Relaxed structures from a DFT study of these cases:
- off-center F on Mo's site in Mo (Im-3m)
- interstitial F in Mo (Im-3m)

They can include metastable forms and reference structures, such as a clean host or a free molecule. Learned potentials proposed many of the starting structures, and made any amorphous part.

A periodic cell (1 F and 216 Mo atoms), relaxed in r2SCAN:
217
Lattice="-9.4532 9.4532 9.4532 9.4532 -9.4532 9.4532 9.4532 9.4532 -9.4532" pbc="T T T"
Mo 9.444 9.443 -6.291
Mo 4.736 4.739 -4.736
Mo 7.882 4.726 -4.724
Mo 11.029 4.724 -4.723
Mo 14.175 4.726 -4.724
Mo 4.725 7.884 -4.725
Mo 7.876 7.877 -4.727
Mo 4.724 11.031 -4.724
Mo 6.302 3.151 -3.153
Mo 9.454 3.151 -3.152
Mo 12.603 3.151 -3.152
Mo 3.154 6.308 -3.154
Mo 3.151 9.455 -3.151
Mo 3.151 12.6 -3.152
Mo 6.304 6.302 -3.147
Mo 9.453 6.3 -3.149
Mo 9.451 9.45 -3.145
Mo 6.299 9.451 -3.149
Mo 6.301 12.598 -3.149
Mo 4.738 1.585 -1.585
Mo 7.884 1.579 -1.577
Mo 11.029 1.579 -1.577
Mo 14.173 1.579 -1.577
Mo 4.731 4.736 -1.576
Mo 7.879 4.729 -1.576
Mo 11.029 4.728 -1.575
Mo 1.576 4.759 -1.577
Mo 1.576 7.888 -1.577
Mo 4.727 7.881 -1.576
Mo 7.877 7.877 -1.575
Mo 1.576 11.028 -1.576
Mo 4.727 11.027 -1.576
Mo 7.877 11.028 -1.573
Mo 1.576 14.168 -1.575
Mo 4.73 14.174 -1.578
Mo 9.467 0.001 0
Mo 12.59 0.001 0
F 1.576 0.788 0
Mo 6.315 3.149 0
Mo 15.742 3.149 0
Mo 3.18 3.206 0
Mo 9.457 3.151 0
Mo 12.6 3.151 0
Mo 0.001 6.314 0
Mo 3.151 6.314 0
Mo 6.306 6.305 0
Mo 9.454 6.301 0
Mo -0.001 9.454 0
Mo 3.152 9.454 0
Mo 6.302 9.451 0
Mo 9.452 9.45 0
Mo -0.002 12.594 0
Mo 3.153 12.594 0
Mo 6.303 12.599 0
Mo -0.001 15.723 0
Mo 3.152 15.723 0
Mo 7.885 -1.579 1.579
Mo 11.029 -1.574 1.576
Mo 14.173 -1.579 1.579
Mo 4.738 1.585 1.585
Mo 7.884 1.579 1.577
Mo 11.029 1.579 1.577
Mo 14.173 1.579 1.577
Mo 4.731 4.736 1.576
Mo 7.879 4.729 1.576
Mo 11.029 4.728 1.575
Mo 1.576 4.759 1.577
Mo -1.576 7.881 1.576
Mo 1.576 7.888 1.577
Mo 4.727 7.881 1.576
Mo 7.877 7.877 1.575
Mo -1.576 11.027 1.576
Mo 1.576 11.028 1.576
Mo 4.727 11.027 1.576
Mo 7.877 11.028 1.573
Mo -1.579 14.174 1.578
Mo 1.576 14.168 1.575
Mo 4.73 14.174 1.578
Mo 1.576 17.276 1.605
Mo 1.576 1.695 1.823
Mo 9.457 -3.149 3.148
Mo 12.601 -3.149 3.148
Mo 6.304 6.302 3.147
Mo 9.453 6.3 3.149
Mo 9.451 9.45 3.145
Mo -3.148 9.451 3.149
Mo 6.299 9.451 3.149
Mo -3.149 12.598 3.149
Mo 6.301 12.598 3.149
Mo 3.16 -0.01 3.162
Mo 6.31 -0.003 3.155
Mo 9.455 0.001 3.152
Mo 12.602 0.001 3.152
Mo 15.747 -0.003 3.155
Mo -3.151 3.151 3.153
Mo -0.009 3.173 3.181
Mo 3.16 3.173 3.181
Mo 6.302 3.151 3.153
Mo 9.454 3.151 3.152
Mo 12.603 3.151 3.152
Mo -0.003 6.308 3.154
Mo 3.154 6.308 3.154
Mo 0 9.455 3.151
Mo 3.151 9.455 3.151
Mo 0 12.6 3.152
Mo 3.151 12.6 3.152
Mo -3.16 15.743 3.161
Mo -0.001 15.746 3.156
Mo 3.152 15.746 3.156
Mo 7.868 -4.714 4.717
Mo 11.029 -4.711 4.711
Mo 1.576 -1.574 4.74
Mo 4.729 -1.576 4.727
Mo 7.88 -1.569 4.728
Mo 11.029 -1.57 4.726
Mo -1.58 1.578 4.735
Mo 4.731 1.578 4.735
Mo 7.88 1.578 4.729
Mo 11.029 1.577 4.727
Mo -1.585 4.739 4.736
Mo 1.576 4.742 4.742
Mo 4.736 4.739 4.736
Mo 7.882 4.726 4.724
Mo 11.029 4.724 4.723
Mo 14.175 4.726 4.724
Mo -4.724 7.877 4.727
Mo -1.574 7.884 4.725
Mo 1.576 7.883 4.727
Mo 4.725 7.884 4.725
Mo 7.876 7.877 4.727
Mo -1.573 11.031 4.724
Mo 1.576 11.031 4.727
Mo 4.724 11.031 4.724
Mo 1.576 1.579 4.791
Mo 6.302 -6.302 6.3
Mo 3.151 -3.153 6.304
Mo 6.3 -3.151 6.306
Mo 9.45 -3.145 6.299
Mo 3.153 -0.003 6.309
Mo 6.305 -0.002 6.304
Mo 9.453 0.002 6.302
Mo 6.304 3.145 6.304
Mo 9.453 3.147 6.301
Mo -0.003 3.154 6.309
Mo 3.154 3.154 6.309
Mo -3.142 6.289 6.292
Mo 0.004 6.305 6.305
Mo 3.147 6.305 6.305
Mo 6.293 6.289 6.292
Mo 9.452 6.293 6.298
Mo 12.605 6.293 6.298
Mo 9.444 9.443 6.291
Mo -3.143 9.45 6.298
Mo 0.002 9.454 6.301
Mo 3.149 9.454 6.301
Mo 6.294 9.45 6.298
Mo 11.029 7.823 7.848
Mo 7.866 -7.868 7.868
Mo 4.725 -4.725 7.877
Mo 7.873 -4.717 7.877
Mo 1.576 -1.575 7.881
Mo 4.727 -1.576 7.878
Mo 7.877 -1.572 7.878
Mo 1.576 1.575 7.892
Mo 4.727 1.574 7.88
Mo 7.877 1.574 7.878
Mo -1.573 4.724 7.881
Mo 1.576 4.728 7.881
Mo 4.724 4.724 7.881
Mo 7.874 4.721 7.875
Mo -4.697 7.856 7.868
Mo -1.568 7.875 7.874
Mo 1.576 7.879 7.877
Mo 4.72 7.875 7.874
Mo 7.848 7.856 7.868
Mo 9.424 -6.248 9.453
Mo 3.151 -3.152 9.453
Mo 6.299 -3.148 9.453
Mo 3.152 -0.003 9.453
Mo 6.302 -0.002 9.453
Mo -0.001 3.149 9.453
Mo 3.152 3.149 9.453
Mo 6.301 3.146 9.453
Mo -3.136 6.287 9.453
Mo 0.004 6.301 9.453
Mo 3.147 6.301 9.453
Mo 6.287 6.287 9.453
Mo -6.055 9.334 9.453
Mo 9.206 9.334 9.453
Mo -3.087 9.45 9.453
Mo 6.238 9.45 9.453
Mo 7.866 -7.868 11.038
Mo 4.725 -4.725 11.029
Mo 7.873 -4.717 11.03
Mo 1.576 -1.575 11.025
Mo 4.727 -1.576 11.028
Mo 1.576 1.575 11.014
Mo 4.727 1.574 11.026
Mo -1.573 4.724 11.025
Mo 1.576 4.728 11.025
Mo 4.724 4.724 11.025
Mo -4.697 7.856 11.038
Mo 7.848 7.856 11.038
Mo 3.151 -3.153 12.602
Mo 6.3 -3.151 12.6
Mo 3.153 -0.003 12.598
Mo -0.003 3.154 12.597
Mo 3.154 3.154 12.597
Mo -3.142 6.289 12.614
Mo 1.576 1.579 14.116
Mo 1.576 -1.574 14.167
Mo -1.58 1.578 14.171
Mo 4.731 1.578 14.171
Mo 3.16 -0.01 15.744
Mo -0.009 3.173 15.725
Mo 3.16 3.173 15.725
Mo 1.576 1.695 17.083

A periodic cell (1 F and 215 Mo atoms), relaxed in r2SCAN:
216
Lattice="-9.4532 9.4532 9.4532 9.4532 -9.4532 9.4532 9.4532 9.4532 -9.4532" pbc="T T T"
Mo 7.878 7.886 -7.878
Mo 7.84 10.989 -7.84
Mo 6.31 6.315 -6.31
Mo 9.453 9.427 -6.292
Mo 6.305 9.46 -6.305
Mo 6.308 12.596 -6.308
Mo 4.726 7.874 -4.726
Mo 7.875 7.874 -4.718
Mo 4.727 11.023 -4.727
Mo 4.727 14.178 -4.727
Mo 6.297 3.151 -3.152
Mo 9.453 3.152 -3.152
Mo 12.609 3.151 -3.152
Mo 3.153 6.303 -3.153
Mo 6.301 6.3 -3.155
Mo 6.3 9.452 -3.151
Mo 9.453 6.299 -3.15
Mo 3.15 9.458 -3.15
Mo 3.15 12.616 -3.15
Mo 4.736 1.574 -1.575
Mo 7.878 1.574 -1.575
Mo 11.028 1.574 -1.575
Mo 14.17 1.574 -1.575
Mo 1.573 4.72 -1.573
Mo 4.722 4.723 -1.574
Mo 7.875 4.725 -1.576
Mo 11.031 4.725 -1.576
Mo 1.576 7.877 -1.576
Mo 4.726 7.876 -1.575
Mo 7.877 7.875 -1.575
Mo 1.575 11.031 -1.575
Mo 4.726 11.03 -1.577
Mo 1.573 14.18 -1.573
Mo 4.723 14.182 -1.573
Mo 6.301 0 0
Mo 9.453 -0.001 0
Mo 12.606 0 0
F 0 1.078 0
Mo 3.152 3.141 0
Mo 15.754 3.141 0
Mo 0 3.242 0
Mo 6.302 3.151 0
Mo 9.453 3.15 0
Mo 12.604 3.151 0
Mo 0 6.325 0
Mo 3.15 6.301 0
Mo 6.302 6.303 0
Mo 9.453 6.3 0
Mo 0 9.465 0
Mo 3.151 9.454 0
Mo 6.301 9.454 0
Mo 0 12.623 0
Mo 3.151 12.605 0
Mo 0 15.804 0
Mo 3.147 15.757 0
Mo 1.575 -1.567 1.575
Mo 4.735 -1.579 1.578
Mo 7.878 -1.578 1.576
Mo 11.028 -1.578 1.576
Mo 14.171 -1.579 1.578
Mo 1.613 1.536 1.613
Mo 4.736 1.574 1.575
Mo 7.878 1.574 1.575
Mo 11.028 1.574 1.575
Mo 14.17 1.574 1.575
Mo -1.573 4.72 1.573
Mo 1.573 4.72 1.573
Mo 4.722 4.723 1.574
Mo 7.875 4.725 1.576
Mo 11.031 4.725 1.576
Mo -1.576 7.877 1.576
Mo 1.576 7.877 1.576
Mo 4.726 7.876 1.575
Mo 7.877 7.875 1.575
Mo -1.575 11.031 1.575
Mo 1.575 11.031 1.575
Mo 4.726 11.03 1.577
Mo -1.573 14.18 1.573
Mo 1.573 14.18 1.573
Mo 4.723 14.182 1.573
Mo 3.143 -3.138 3.143
Mo 3.148 0.006 3.148
Mo 3.145 3.142 3.145
Mo 9.453 6.299 3.15
Mo -3.15 9.458 3.15
Mo 3.15 9.458 3.15
Mo -3.15 12.616 3.15
Mo 3.15 12.616 3.15
Mo 0 15.757 3.147
Mo 6.298 -3.153 3.152
Mo 12.609 -3.153 3.152
Mo 9.453 -3.15 3.151
Mo 6.302 -0.001 3.153
Mo 9.453 0.001 3.152
Mo 12.605 -0.001 3.153
Mo 0 3.141 3.152
Mo 6.297 3.151 3.152
Mo 9.453 3.152 3.152
Mo 12.609 3.151 3.152
Mo -3.153 6.303 3.153
Mo 0 6.301 3.15
Mo 3.153 6.303 3.153
Mo 6.301 6.3 3.155
Mo 0 9.454 3.151
Mo 6.3 9.452 3.151
Mo 0 12.605 3.151
Mo 7.879 -4.73 4.731
Mo 11.027 -4.73 4.731
Mo 1.578 -1.579 4.735
Mo 4.727 -1.579 4.727
Mo 7.878 -1.577 4.727
Mo 11.028 -1.577 4.727
Mo -1.575 1.574 4.736
Mo 1.575 1.574 4.736
Mo 4.726 1.57 4.726
Mo 7.877 1.577 4.727
Mo 11.03 1.577 4.727
Mo -1.574 4.723 4.722
Mo 1.574 4.723 4.722
Mo 4.727 4.725 4.727
Mo 7.88 4.729 4.73
Mo 11.026 4.729 4.73
Mo -4.726 7.874 4.726
Mo -1.575 7.876 4.726
Mo 1.575 7.876 4.726
Mo 4.726 7.874 4.726
Mo 7.875 7.874 4.718
Mo -4.727 11.023 4.727
Mo -1.577 11.03 4.726
Mo 1.577 11.03 4.726
Mo 4.727 11.023 4.727
Mo -4.727 14.178 4.727
Mo -1.573 14.182 4.723
Mo 1.573 14.182 4.723
Mo 4.727 14.178 4.727
Mo 3.152 -3.153 6.298
Mo 6.3 -3.151 6.3
Mo 9.453 -3.152 6.303
Mo 0 0 6.301
Mo 3.153 -0.001 6.302
Mo 6.304 0.005 6.304
Mo 9.453 0.001 6.303
Mo -3.152 3.151 6.297
Mo 0 3.151 6.302
Mo 3.152 3.151 6.297
Mo 6.303 3.162 6.303
Mo 9.453 3.151 6.303
Mo -6.31 6.315 6.31
Mo -3.155 6.3 6.301
Mo 0 6.303 6.302
Mo 3.155 6.3 6.301
Mo 6.31 6.315 6.31
Mo 9.453 6.303 6.306
Mo 9.453 9.427 6.292
Mo -6.305 9.46 6.305
Mo -3.151 9.452 6.3
Mo 0 9.454 6.301
Mo 3.151 9.452 6.3
Mo 6.305 9.46 6.305
Mo -6.308 12.596 6.308
Mo 6.308 12.596 6.308
Mo -7.84 10.989 7.84
Mo 7.84 10.989 7.84
Mo 4.731 -4.73 7.879
Mo 7.881 -4.733 7.881
Mo 1.576 -1.578 7.878
Mo 4.727 -1.577 7.878
Mo 7.877 -1.577 7.877
Mo -1.575 1.574 7.878
Mo 1.575 1.574 7.878
Mo 4.727 1.577 7.877
Mo 7.878 1.578 7.878
Mo -1.576 4.725 7.875
Mo 1.576 4.725 7.875
Mo 4.73 4.729 7.88
Mo 7.88 4.727 7.88
Mo -7.878 7.886 7.878
Mo -4.718 7.874 7.875
Mo -1.575 7.875 7.877
Mo 1.575 7.875 7.877
Mo 4.718 7.874 7.875
Mo 7.878 7.886 7.878
Mo 6.303 -3.152 9.453
Mo 3.151 -3.15 9.453
Mo 0 -0.001 9.453
Mo 3.152 0.001 9.453
Mo 6.303 0.001 9.453
Mo -3.152 3.152 9.453
Mo 0 3.15 9.453
Mo 3.152 3.152 9.453
Mo 6.303 3.151 9.453
Mo -3.15 6.299 9.453
Mo 0 6.3 9.453
Mo 3.15 6.299 9.453
Mo 6.306 6.303 9.453
Mo -6.292 9.427 9.453
Mo 6.292 9.427 9.453
Mo 4.731 -4.73 11.027
Mo 1.576 -1.578 11.028
Mo 4.727 -1.577 11.028
Mo -1.575 1.574 11.028
Mo 1.575 1.574 11.028
Mo 4.727 1.577 11.03
Mo -1.576 4.725 11.031
Mo 1.576 4.725 11.031
Mo 4.73 4.729 11.026
Mo 3.152 -3.153 12.609
Mo 0 0 12.606
Mo 3.153 -0.001 12.605
Mo -3.152 3.151 12.609
Mo 0 3.151 12.604
Mo 3.152 3.151 12.609
Mo 1.578 -1.579 14.171
Mo -1.575 1.574 14.17
Mo 1.575 1.574 14.17
Mo 0 3.141 15.754
